Relaxed surfaces of TlCu2Se2 (I4/mmm)

Miller indices refer to the conventional cell with roughly a = 3.9 Å, c = 14.0 Å. A slab's termination, or an adsorbate's site, needn't be the most stable one. Unless it was free, the lattice is the bulk crystal's, which may come from another functional.

A (001) slab (8 Cu, 8 Se and 4 Tl atoms), relaxed in r2SCAN:
20
Lattice="5.4495 0 0 0 5.4495 0 0 0 28.7315" pbc="T T F"
Tl 0 0 7.679
Se 2.725 0 9.268
Se 0 2.725 9.268
Cu 1.368 1.368 10.778
Cu 4.082 1.368 10.778
Cu 1.368 4.082 10.778
Cu 4.082 4.082 10.778
Se 0 0 12.288
Se 2.725 2.725 12.312
Tl 2.725 0 14.366
Tl 0 2.725 14.366
Se 0 0 16.419
Se 2.725 2.725 16.443
Cu 1.357 1.357 17.954
Cu 4.092 1.357 17.954
Cu 1.357 4.092 17.954
Cu 4.092 4.092 17.954
Se 2.725 0 19.463
Se 0 2.725 19.463
Tl 2.725 2.725 21.053

A (001) slab (4 Cu, 4 Se and 2 Tl atoms), relaxed in r2SCAN with the first 4 atoms held:
10
Lattice="3.8534 0 0 0 3.8534 0 0 0 26.6628" pbc="T T F"
Tl 0 0 12.297
Se 1.927 1.927 14.366
Cu 1.927 0 15.88
Cu 0 1.927 15.88
Se 0 0 7.285
Cu 1.927 0 8.732
Cu 0 1.927 8.732
Se 1.927 1.927 10.288
Se 0 0 17.498
Tl 1.927 1.927 19.08

A (103) slab (10 Cu, 10 Se and 5 Tl atoms), relaxed in r2SCAN:
25
Lattice="3.8534 0 0 -1.9267 9.2064 0 0 0 27.8968" pbc="T T F"
Se 1.927 0.459 7.692
Cu 1.927 2.851 7.821
Se 0 4.126 8.032
Tl 1.927 6.956 8.089
Cu 0 1.529 8.681
Cu 1.927 0.38 10.156
Tl 1.927 4.283 10.798
Se 0 7.174 10.752
Se 0 1.521 11.182
Cu 1.927 8.362 11.689
Cu 0 7.155 13.203
Se 0 4.78 13.76
Tl 1.927 1.949 13.948
Se 1.927 8.324 14.137
Cu 1.927 5.949 14.693
Cu 0 4.741 16.208
Se 0 2.376 16.715
Se 1.926 5.929 17.145
Tl 0 8.821 17.099
Cu 1.926 3.517 17.741
Cu 0 2.368 19.215
Tl 0 6.148 19.808
Se 1.927 8.978 19.865
Cu 1.927 1.046 20.076
Se 1.927 3.438 20.204

A (105) slab (24 Cu, 24 Se and 12 Tl atoms), relaxed in r2SCAN:
60
Lattice="7.7068 0 0 -1.9267 12.0064 0 0 0 28.199" pbc="T T F"
Tl -0.004 0.441 7.479
Se 1.939 2.89 7.66
Se 5.759 2.888 7.661
Cu 1.92 5.146 8.419
Cu 5.777 5.144 8.421
Cu -0.004 3.64 8.877
Cu 3.848 3.641 8.906
Se -0.005 6.347 8.938
Se 3.849 6.329 8.942
Tl 5.777 8.943 9.701
Tl 1.922 8.969 9.654
Cu 1.92 2.143 10.002
Cu 5.78 2.143 10.004
Se 0.007 11.66 9.966
Se 3.841 11.661 9.967
Cu -0.003 0.536 11.176
Cu 3.851 0.552 11.174
Se -0.003 2.966 11.297
Se 3.849 2.971 11.303
Tl 5.78 5.736 11.662
Tl 1.921 5.756 11.65
Se 0 8.603 12.323
Se 3.851 8.601 12.325
Cu -0.007 11.065 12.352
Cu 3.857 11.063 12.351
Cu 1.926 9.533 13.526
Cu 5.779 9.533 13.527
Se 1.924 11.955 13.557
Se 5.778 11.956 13.567
Tl 1.922 2.736 14.095
Tl 5.784 2.726 14.104
Se 0.002 5.512 14.632
Se 3.856 5.513 14.642
Cu 0.001 7.936 14.672
Cu 3.855 7.935 14.673
Cu 1.923 6.405 15.848
Cu 5.788 6.403 15.847
Se 1.929 8.867 15.874
Se 5.78 8.865 15.876
Tl 0 11.732 16.537
Tl 3.859 11.712 16.549
Se 0.003 2.495 16.902
Se 3.858 2.491 16.896
Cu 0.003 4.926 17.023
Cu 3.856 4.91 17.025
Cu 1.927 3.318 18.195
Cu 5.787 3.319 18.197
Se 1.939 5.807 18.232
Se 5.773 5.808 18.233
Tl 0.003 8.525 18.498
Tl 3.858 8.499 18.545
Cu 0.004 1.822 19.322
Cu 3.858 1.82 19.293
Se 1.931 11.139 19.257
Se 5.786 11.121 19.261
Cu 1.929 0.317 19.778
Cu 5.787 0.315 19.78
Se 1.948 2.573 20.538
Se 5.768 2.572 20.539
Tl 0.004 5.021 20.72
